Relaxed point defects in AgCuHgGeTe4 (I-4)

Each is one defect in a periodic cell, named by the atoms that it adds and removes. Nearby atoms may have rearranged, and its site needn't be the most stable one. Unless it was free, the lattice is the bulk crystal's, which may come from another functional.

One interstitial H atom (Ag6Cu6Ge6HHg6Te24, charge +1), loosely relaxed in HSE06:
49
Lattice="-9.488 3.1627 -6.0769 -3.1627 9.488 6.0769 3.1627 9.488 -6.0769" pbc="T T T"
Hg -6.395 9.501 -9.076
Ge -3.199 12.642 -9.121
Hg -6.339 15.808 -9.131
Te -8.009 14.056 -7.569
Te -7.972 7.722 -7.511
Te -4.755 11.264 -7.528
Cu -6.366 6.325 -6.075
Ag -3.233 9.476 -6.081
Cu -6.426 12.641 -6.132
Te 1.402 7.902 -4.663
Te -1.329 10.922 -4.689
Te -5.187 14.446 -4.726
Te -7.812 17.435 -4.65
Te -7.749 4.702 -4.619
Te -4.95 7.905 -4.618
Te -7.744 11.027 -4.62
H -4.451 13.48 -3.563
Ge 0.016 9.395 -3.061
Ge -6.326 9.473 -3.071
Hg -9.52 12.646 -3.053
Hg -3.2 6.297 -3.004
Ge -6.493 15.954 -2.992
Hg -2.655 12.199 -2.642
Te -1.564 1.769 -1.472
Te -7.899 8.109 -1.475
Te -1.577 8.074 -1.461
Te -11.128 10.886 -1.469
Te -7.93 14.422 -1.452
Te -4.806 17.237 -1.473
Te -4.819 4.54 -1.437
Te -4.827 10.9 -1.42
Te -1.578 14.469 -1.447
Cu -3.178 3.164 -0.027
Ag -0.036 6.323 0.014
Ag -6.326 6.35 -0.017
Cu -9.516 9.504 -0.029
Cu -3.189 9.488 -0.02
Ag -6.374 12.689 0.042
Ag -0.056 12.654 0.011
Cu -3.242 15.825 0.005
Te -1.797 4.753 1.443
Te -8.136 11.099 1.443
Te -4.574 7.871 1.453
Te -1.805 11.089 1.457
Te -4.587 14.197 1.47
Ge -3.161 6.32 3.003
Hg -6.337 9.523 3.014
Ge -3.178 12.655 3.032
Ag -3.176 9.499 6.061

One interstitial H atom (Ag6Cu6Ge6HHg6Te24, atomic moments summing to 0.6 μB), relaxed in HSE06:
49
Lattice="-9.488 3.1627 -6.0769 -3.1627 9.488 6.0769 3.1627 9.488 -6.0769" pbc="T T T"
Hg -6.4 9.485 -9.066
Ge -3.201 12.637 -9.124
Hg -6.368 15.813 -9.124
Te -8.023 14.07 -7.589
Te -7.984 7.711 -7.506
Te -4.769 11.267 -7.526
Cu -6.441 12.666 -6.155
Cu -6.356 6.315 -6.086
Ag -3.24 9.485 -6.076
Cu -6.354 18.986 -6.087
Te 1.411 7.879 -4.664
Te -1.31 10.911 -4.695
Te -7.766 11.049 -4.666
Te -5.184 14.44 -4.72
Te -7.748 4.713 -4.61
Te -4.955 7.899 -4.63
Te -7.819 17.431 -4.625
H -4.502 13.482 -3.535
Ge 0.013 9.376 -3.062
Hg -9.487 12.643 -3.084
Hg -3.222 6.304 -3.039
Ge -6.378 9.461 -3.044
Ge -6.479 15.952 -2.98
Hg -2.581 12.15 -2.57
Te -1.561 1.772 -1.461
Te -1.62 8.076 -1.48
Te -11.065 10.939 -1.45
Te -4.801 10.929 -1.46
Te -7.917 14.412 -1.464
Te -1.572 14.479 -1.47
Te -4.795 17.242 -1.463
Te -4.816 4.538 -1.443
Te -7.975 8.029 -1.445
Ag -0.008 0.01 -0.004
Cu -3.177 3.171 -0.022
Ag -6.317 6.343 -0.009
Ag -0.06 6.332 -0.007
Cu -3.201 9.514 -0.028
Ag -6.355 12.678 0.031
Ag -0.061 12.668 -0.001
Cu -3.228 15.812 -0.002
Te -1.8 4.763 1.443
Te -4.57 7.894 1.443
Te -8.117 11.091 1.452
Te -1.787 11.085 1.457
Te -4.588 14.205 1.478
Ge -3.132 6.365 3.028
Hg -6.317 9.513 3.02
Ge -3.176 12.644 3.025

One interstitial H atom (Ag6Cu6Ge6HHg6Te24, charge -1), loosely relaxed in HSE06:
49
Lattice="-9.488 3.1627 -6.0769 -3.1627 9.488 6.0769 3.1627 9.488 -6.0769" pbc="T T T"
Hg -6.304 9.502 -9.112
Te -7.875 14.077 -7.599
Te -7.883 7.755 -7.494
Te -4.679 11.263 -7.534
Cu -6.294 6.336 -6.057
Ag -3.126 9.469 -6.088
Ag -9.421 9.571 -6.075
Cu -6.308 12.671 -6.122
Ag -9.357 15.698 -5.94
Te -1.333 11.044 -4.689
Te -4.938 14.352 -4.714
Te -7.689 4.725 -4.593
Te 1.411 7.939 -4.633
Te -4.901 7.952 -4.584
Te -7.669 11.1 -4.593
Te -7.661 17.386 -4.602
Hg -3.227 12.629 -3.29
Hg -9.527 6.447 -3.162
Ge 0.024 9.509 -3.054
Ge -6.281 3.185 -3.021
Ge -6.316 9.512 -3.03
Ge -6.27 15.845 -3.013
Hg -3.225 6.373 -2.866
Ge -0.135 15.708 -2.879
Hg -9.398 12.629 -2.845
Te -7.886 8.12 -1.487
Te -11.062 10.897 -1.455
Te -4.77 10.951 -1.517
Te -4.686 17.254 -1.48
Te -1.511 1.78 -1.427
Te -1.521 8.171 -1.422
Te -7.773 14.459 -1.386
Te -4.824 4.582 -1.343
Te -1.982 13.913 -1.099
H -2.976 12.795 -0.305
Cu -3.096 3.222 -0.015
Cu -9.467 9.529 -0.009
Cu -3.125 9.638 -0.046
Ag -12.592 12.648 0.008
Ag -6.278 6.506 0.068
Ag -6.244 12.657 0.099
Cu -3.248 15.825 0.097
Te -1.757 4.894 1.408
Te -4.395 7.941 1.43
Te -8.054 11.101 1.495
Te -1.703 11.049 1.612
Te -4.623 14.266 1.655
Hg -6.166 9.477 2.955
Ge -3.118 12.669 3.092

One interstitial H atom (Ag6Cu6Ge6HHg6Te24, charge -3), loosely relaxed in HSE06:
49
Lattice="-9.488 3.1627 -6.0769 -3.1627 9.488 6.0769 3.1627 9.488 -6.0769" pbc="T T T"
Hg -6.379 9.414 -9.221
Te -4.727 11.222 -7.603
Te -7.896 14.035 -7.634
Te -7.847 7.768 -7.456
Ag -3.129 9.501 -6.106
Ag -9.385 9.58 -6.051
Cu -6.286 12.674 -6.137
Cu -6.254 6.353 -6.033
Ag -9.363 15.677 -5.973
Te 1.473 7.915 -4.708
Te -1.343 11.091 -4.701
Te -4.894 14.322 -4.715
Te -7.697 17.41 -4.66
Te -7.672 4.738 -4.582
Te -4.864 7.971 -4.55
Te -7.657 11.138 -4.57
Hg -3.251 12.575 -3.295
Hg -9.553 6.412 -3.13
Ge 0.004 9.455 -3.124
Ge -6.317 15.815 -3.064
Ge -6.295 3.177 -2.996
Ge -6.307 9.525 -3.039
Ge -0.143 15.691 -2.855
Hg -3.253 6.414 -2.848
Hg -9.351 12.621 -2.845
Te -7.898 8.123 -1.494
Te -11.054 10.898 -1.46
Te -4.779 10.935 -1.456
Te -4.726 17.249 -1.524
Te -1.51 1.807 -1.445
Te -1.504 8.161 -1.401
Te -7.763 14.439 -1.353
Te -4.843 4.595 -1.321
Te -2.046 13.877 -1.056
H -3.035 12.801 -0.215
Cu -3.085 3.243 -0.04
Cu -9.46 9.54 -0.017
Cu -3.088 9.632 -0.012
Ag -12.572 12.695 -0.045
Ag -6.282 6.539 0.083
Cu -3.287 15.853 0.093
Ag -6.217 12.673 0.181
Te -1.746 4.898 1.42
Te -4.394 7.947 1.465
Te -8.057 11.1 1.521
Te -1.57 10.946 1.613
Te -4.706 14.401 1.676
Hg -6.16 9.481 3.035
Ge -3.073 12.696 2.987

One interstitial H atom (Ag6Cu6Ge6HHg6Te24, charge -2, atomic moments summing to 0.6 μB), loosely relaxed in HSE06:
49
Lattice="-9.488 3.1627 -6.0769 -3.1627 9.488 6.0769 3.1627 9.488 -6.0769" pbc="T T T"
Hg -6.338 9.457 -9.162
Te -4.705 11.241 -7.563
Te -7.884 14.06 -7.613
Te -7.87 7.761 -7.47
Ag -3.125 9.481 -6.093
Ag -9.408 9.579 -6.061
Cu -6.297 12.677 -6.126
Cu -6.279 6.341 -6.044
Ag -9.356 15.695 -5.956
Te 1.441 7.928 -4.66
Te -1.331 11.06 -4.691
Te -4.917 14.343 -4.712
Te -7.683 4.729 -4.584
Te -4.886 7.959 -4.57
Te -7.666 11.123 -4.583
Te -7.673 17.399 -4.626
Hg -3.236 12.601 -3.302
Hg -9.539 6.435 -3.145
Ge 0.016 9.481 -3.079
Ge -6.289 3.181 -3.003
Ge -6.313 9.521 -3.038
Ge -6.29 15.833 -3.032
Hg -3.241 6.384 -2.881
Hg -9.385 12.624 -2.866
Ge -0.142 15.703 -2.865
Te -7.889 8.123 -1.488
Te -11.058 10.897 -1.454
Te -4.776 10.948 -1.492
Te -4.699 17.249 -1.497
Te -1.512 1.79 -1.432
Te -1.518 8.163 -1.415
Te -7.774 14.452 -1.376
Te -4.832 4.587 -1.327
Te -2.01 13.893 -1.082
H -2.999 12.784 -0.273
Cu -3.09 3.231 -0.024
Cu -9.462 9.535 -0.013
Cu -3.107 9.64 -0.036
Ag -12.584 12.669 -0.015
Ag -6.277 6.524 0.076
Ag -6.235 12.67 0.13
Cu -3.26 15.834 0.101
Te -1.755 4.897 1.417
Te -4.393 7.949 1.446
Te -8.056 11.104 1.507
Te -1.639 11.001 1.61
Te -4.657 14.322 1.664
Hg -6.166 9.482 2.989
Ge -3.095 12.679 3.049
